Relaxed structures: Os(0001) on BaO-ended BaTiO3(001) (cubic perovskite structure)

The metal film is strained to fit the substrate, and the learned potential PET-MAD placed it. DFT then relaxed the substrate's upper half and the film's two nearest planes, with the rest of the film rigid.

The substrate's slab alone (15 Ba, 45 O and 15 Ti atoms), relaxed in r2SCAN+rVV10:
75
Lattice="3.9824 3.9824 0 -7.9648 11.9472 0 0 0 30.8836" pbc="T T F"
O -0.102 1.928 5.5
O -2.054 3.88 5.5
O 1.928 3.88 5.5
O -0.102 5.91 5.5
O -2.054 7.863 5.5
O -4.084 9.892 5.5
O -0.102 9.892 5.5
O -6.037 11.845 5.5
O -2.054 11.845 5.5
O -4.084 13.875 5.5
Ti 2.067 2.065 5.63
Ti -1.915 6.048 5.63
Ti 2.067 6.048 5.63
Ti -5.898 10.03 5.63
Ti -1.915 10.03 5.63
Ba 0.009 0.009 7.445
Ba 0.009 3.991 7.445
Ba -3.973 7.973 7.445
Ba 0.009 7.974 7.445
Ba -3.973 11.956 7.445
O 1.979 1.978 7.501
O -2.004 5.961 7.501
O 1.979 5.961 7.501
O -5.986 9.943 7.501
O -2.004 9.943 7.501
O 0 1.991 9.521
Ti 1.991 1.991 9.521
O -1.991 3.982 9.521
O 1.991 3.982 9.521
O -3.982 5.974 9.521
Ti -1.991 5.974 9.521
O 0 5.974 9.521
Ti 1.991 5.974 9.521
O -1.991 7.965 9.521
Ti -5.974 9.956 9.521
O -3.982 9.956 9.521
Ti -1.991 9.956 9.521
O -5.974 11.947 9.521
O -1.991 11.947 9.521
O -3.982 13.938 9.521
Ba -0.001 0.007 11.469
Ba -0.001 3.99 11.469
O -1.987 5.973 11.481
O 1.996 5.973 11.482
Ba -3.983 7.972 11.469
Ba -0.001 7.973 11.469
O -5.969 9.955 11.482
O -1.987 9.955 11.482
Ba -3.983 11.955 11.469
O -5.969 13.937 11.481
O 0.016 1.987 13.529
O -1.982 3.968 13.531
O 2.001 3.967 13.531
O -3.966 5.97 13.531
O 0.016 5.969 13.53
O -1.981 7.952 13.531
O -3.967 9.952 13.53
O -5.964 11.931 13.53
O -1.982 11.932 13.531
O -3.967 13.934 13.53
Ti 1.975 2.029 13.554
Ti -2.006 6.013 13.555
Ti 1.976 6.013 13.554
Ti -5.99 9.995 13.554
Ti -2.007 9.994 13.554
Ba -0.003 0.024 15.407
Ba -0.001 4.007 15.407
O -1.981 5.962 15.447
O 2 5.961 15.445
Ba -3.986 7.99 15.407
Ba -0.001 7.991 15.408
O -5.965 9.943 15.446
O -1.982 9.944 15.446
Ba -3.986 11.972 15.407
O -5.965 13.924 15.446

The substrate's slab alone (15 Ba, 45 O and 15 Ti atoms), relaxed in r2SCAN+rVV10:
75
Lattice="3.9824 3.9824 0 -7.9648 11.9472 0 0 0 30.8836" pbc="T T F"
O -0.102 1.928 5.5
O -2.054 3.88 5.5
O 1.928 3.88 5.5
O -0.102 5.91 5.5
O -2.054 7.863 5.5
O -4.084 9.892 5.5
O -0.102 9.892 5.5
O -6.037 11.845 5.5
O -2.054 11.845 5.5
O -4.084 13.875 5.5
Ti 2.067 2.065 5.63
Ti -1.915 6.048 5.63
Ti 2.067 6.048 5.63
Ti -5.898 10.03 5.63
Ti -1.915 10.03 5.63
Ba 0.009 0.009 7.445
Ba 0.009 3.991 7.445
Ba -3.973 7.973 7.445
Ba 0.009 7.974 7.445
Ba -3.973 11.956 7.445
O 1.979 1.978 7.501
O -2.004 5.961 7.501
O 1.979 5.961 7.501
O -5.986 9.943 7.501
O -2.004 9.943 7.501
O 0 1.991 9.521
Ti 1.991 1.991 9.521
O -1.991 3.982 9.521
O 1.991 3.982 9.521
O -3.982 5.974 9.521
Ti -1.991 5.974 9.521
O 0 5.974 9.521
Ti 1.991 5.974 9.521
O -1.991 7.965 9.521
Ti -5.974 9.956 9.521
O -3.982 9.956 9.521
Ti -1.991 9.956 9.521
O -5.974 11.947 9.521
O -1.991 11.947 9.521
O -3.982 13.938 9.521
O 1.986 1.994 11.474
Ba 0.004 3.977 11.461
O -1.996 5.977 11.474
O 1.986 5.977 11.474
Ba -3.979 7.959 11.461
Ba 0.004 7.959 11.461
O -5.978 9.959 11.474
O -1.996 9.959 11.474
Ba -7.961 11.941 11.461
Ba -3.979 11.941 11.461
O -0.019 1.999 13.516
O -2.001 3.999 13.516
O 1.982 4 13.516
Ti -1.963 5.941 13.539
Ti 2.02 5.941 13.539
O -0.019 5.981 13.516
O -2 7.982 13.516
Ti -5.945 9.923 13.539
Ti -1.963 9.923 13.539
O -4.001 9.963 13.516
O -0.019 9.963 13.516
O -5.983 11.964 13.516
O -2.001 11.964 13.516
Ti -5.945 13.906 13.539
O -4.001 13.946 13.516
O 1.98 2 15.428
Ba 0.012 3.967 15.395
O -2.002 5.983 15.428
O 1.98 5.983 15.428
Ba -3.971 7.95 15.395
Ba 0.012 7.95 15.395
O -5.984 9.965 15.428
O -2.002 9.965 15.428
Ba -7.953 11.932 15.395
Ba -3.971 11.932 15.395

The strained film alone (48 Os atoms), relaxed in r2SCAN+rVV10:
48
Lattice="3.9824 3.9824 0 -7.9648 11.9472 0 0 0 30.8836" pbc="T T F"
Os -0.31 0.843 17.846
Os 1.681 2.835 17.846
Os -0.973 3.498 17.846
Os 1.018 5.49 17.846
Os -1.637 6.153 17.846
Os -4.292 6.817 17.846
Os 0.354 8.145 17.846
Os -2.301 8.808 17.846
Os -4.956 9.472 17.846
Os -2.965 11.463 17.846
Os -5.62 12.127 17.846
Os -3.629 14.118 17.846
Os 0.139 2.386 19.915
Os 2.131 4.377 19.915
Os -0.524 5.041 19.915
Os -3.179 5.705 19.915
Os 1.467 7.032 19.915
Os -1.188 7.696 19.915
Os -3.843 8.36 19.915
Os -1.852 10.351 19.915
Os -4.507 11.015 19.915
Os -7.162 11.678 19.915
Os -2.515 13.006 19.915
Os -5.17 13.67 19.915
Os -0.313 0.848 22.047
Os 1.679 2.839 22.047
Os -0.976 3.503 22.047
Os 1.015 5.494 22.047
Os -1.64 6.158 22.047
Os -4.295 6.822 22.047
Os 0.351 8.149 22.047
Os -2.304 8.813 22.047
Os -4.959 9.477 22.047
Os -2.968 11.468 22.047
Os -5.622 12.132 22.047
Os -3.631 14.123 22.047
Os 0.13 2.397 24.202
Os 2.121 4.388 24.202
Os -0.534 5.052 24.202
Os -3.189 5.715 24.202
Os 1.457 7.043 24.202
Os -1.198 7.707 24.202
Os -3.853 8.37 24.202
Os -1.861 10.362 24.202
Os -4.516 11.025 24.202
Os -7.171 11.689 24.202
Os -2.525 13.017 24.202
Os -5.18 13.68 24.202
